Relaxed crystal structures

Cs2Pb2O3 (I213), relaxed in r2SCAN:
{"group": "I2_13", "cell": {"a": 9.126}, "sites": [["Cs", "8a", 0.0066, 0.0066, 0.0066], ["Pb", "8a", 0.2378, 0.2378, 0.2378], ["O", "12b", 0.2556, 0, 0.25]]}

Pb2MoO5 (C2/m), relaxed in r2SCAN:
{"group": "C2/m", "cell": {"a": 14.26, "b": 5.817, "c": 7.358, "beta": 113.52}, "sites": [["Pb", "4i", 0.136, 0, 0.1133], ["Pb", "4i", 0.5122, 0, 0.2545], ["Mo", "4i", 0.1688, 0, 0.6606], ["O", "4i", 0.0898, 0, 0.401], ["O", "4i", 0.2992, 0, 0.697], ["O", "8j", 0.1449, 0.2422, 0.7795], ["O", "4g", 0, 0.253, 0]]}

Cs2Pb2Si2O7 (P-3m1), relaxed in r2SCAN:
{"group": "P-3m1", "cell": {"a": 5.788, "c": 8.404}, "sites": [["Cs", "2d", "1/3", "2/3", 0.4046], ["Pb", "2d", "1/3", "2/3", 0.8941], ["Si", "2c", 0, 0, 0.1967], ["O", "1a", 0, 0, 0], ["O", "6i", 0.1541, 0.8459, 0.7418]]}

Cs2Ti2O5 (C2/m), relaxed in r2SCAN:
{"group": "C2/m", "cell": {"a": 11.407, "b": 3.847, "c": 7.51, "beta": 101.27}, "sites": [["Cs", "4i", 0.6042, 0, 0.3492], ["Ti", "4i", 0.8535, 0, 0.0817], ["O", "2a", 0, 0, 0], ["O", "4i", 0.8811, 0, 0.3146], ["O", "4i", 0.6784, 0, 0.9811]]}

Li6Pb2O5 (C2/m), relaxed in r2SCAN:
{"group": "C2/m", "cell": {"a": 21.352, "b": 3.328, "c": 4.625, "beta": 94.45}, "sites": [["Li", "4i", 0.5045, 0, 0.2444], ["Li", "4i", 0.0857, 0, 0.2628], ["Li", "4i", 0.0687, 0, 0.7621], ["Pb", "4i", 0.6774, 0, 0.7236], ["O", "2a", 0, 0, 0], ["O", "4i", 0.5743, 0, 0.5283], ["O", "4i", 0.1472, 0, -0.0062]]}

Li2PbO2 (P21/m), relaxed in r2SCAN:
{"group": "P2_1/m", "cell": {"a": 17.887, "b": 3.378, "c": 4.565, "beta": 93.93}, "sites": [["Li", "2e", 0.0461, 0.75, 0.0112], ["Li", "2e", 0.0432, 0.75, 0.5035], ["Li", "2e", 0.1447, 0.25, 0.0599], ["Li", "2e", 0.1272, 0.25, 0.5506], ["Pb", "2e", 0.2562, 0.75, 0.6558], ["Pb", "2e", 0.4349, 0.25, 0.2312], ["O", "2e", 0.044, 0.25, 0.2636], ["O", "2e", 0.1335, 0.75, 0.7845], ["O", "2e", 0.2191, 0.25, 0.3694], ["O", "2e", 0.5174, 0.75, 0.2538]]}

Li2PbO2 (Pmn21), no spin, relaxed in r2SCAN:
{"group": "Pmn2_1", "cell": {"a": 3.376, "b": 17.845, "c": 4.568}, "sites": [["Li", "2a", 0, 0.9519, 0.5064], ["Li", "2a", 0, 0.9587, 0.999], ["Li", "2a", 0, 0.1456, 0.0243], ["Li", "2a", 0, 0.1267, 0.52], ["Pb", "2a", 0, 0.7437, 0.0913], ["Pb", "2a", 0, 0.435, 0.1182], ["O", "2a", 0, 0.044, 0.2561], ["O", "2a", 0, 0.8663, 0.2534], ["O", "2a", 0, 0.2192, 0.3152], ["O", "2a", 0, 0.4826, 0.6213]]}

Cs4V2O7 (C2/m), relaxed in r2SCAN:
{"group": "C2/m", "cell": {"a": 11.074, "b": 6.736, "c": 7.834, "beta": 104}, "sites": [["Cs", "2a", 0, 0, 0], ["Cs", "2c", 0, 0, 0.5], ["Cs", "4i", 0.6735, 0, 0.2013], ["V", "4i", 0.37, 0, 0.3056], ["O", "2d", 0.5, 0, 0.5], ["O", "4i", 0.232, 0, 0.3593], ["O", "8j", 0.3838, 0.2043, 0.1871]]}

Cs2Hg2O3 (Imm2), relaxed in r2SCAN:
{"group": "Imm2", "cell": {"a": 4.752, "b": 20.596, "c": 4.28}, "sites": [["Cs", "4d", 0, 0.3117, 0.39], ["Hg", "4d", 0, 0.0829, 0.3076], ["O", "2a", 0, 0, 0.0705], ["O", "4d", 0, 0.1712, 0.4728]]}

Cs2V5O13 (I4mm), relaxed in r2SCAN:
{"group": "I4mm", "cell": {"a": 7.799, "c": 11.737}, "sites": [["Cs", "4b", 0, 0.5, 0.255], ["V", "2a", 0, 0, 0.1493], ["V", "8c", 0.277, 0.277, 0.0039], ["O", "2a", 0, 0, 0.2849], ["O", "8c", 0.169, 0.169, 0.1073], ["O", "8c", 0.2145, 0.2145, 0.8807], ["O", "8d", 0.2671, 0, 0.5221]]}
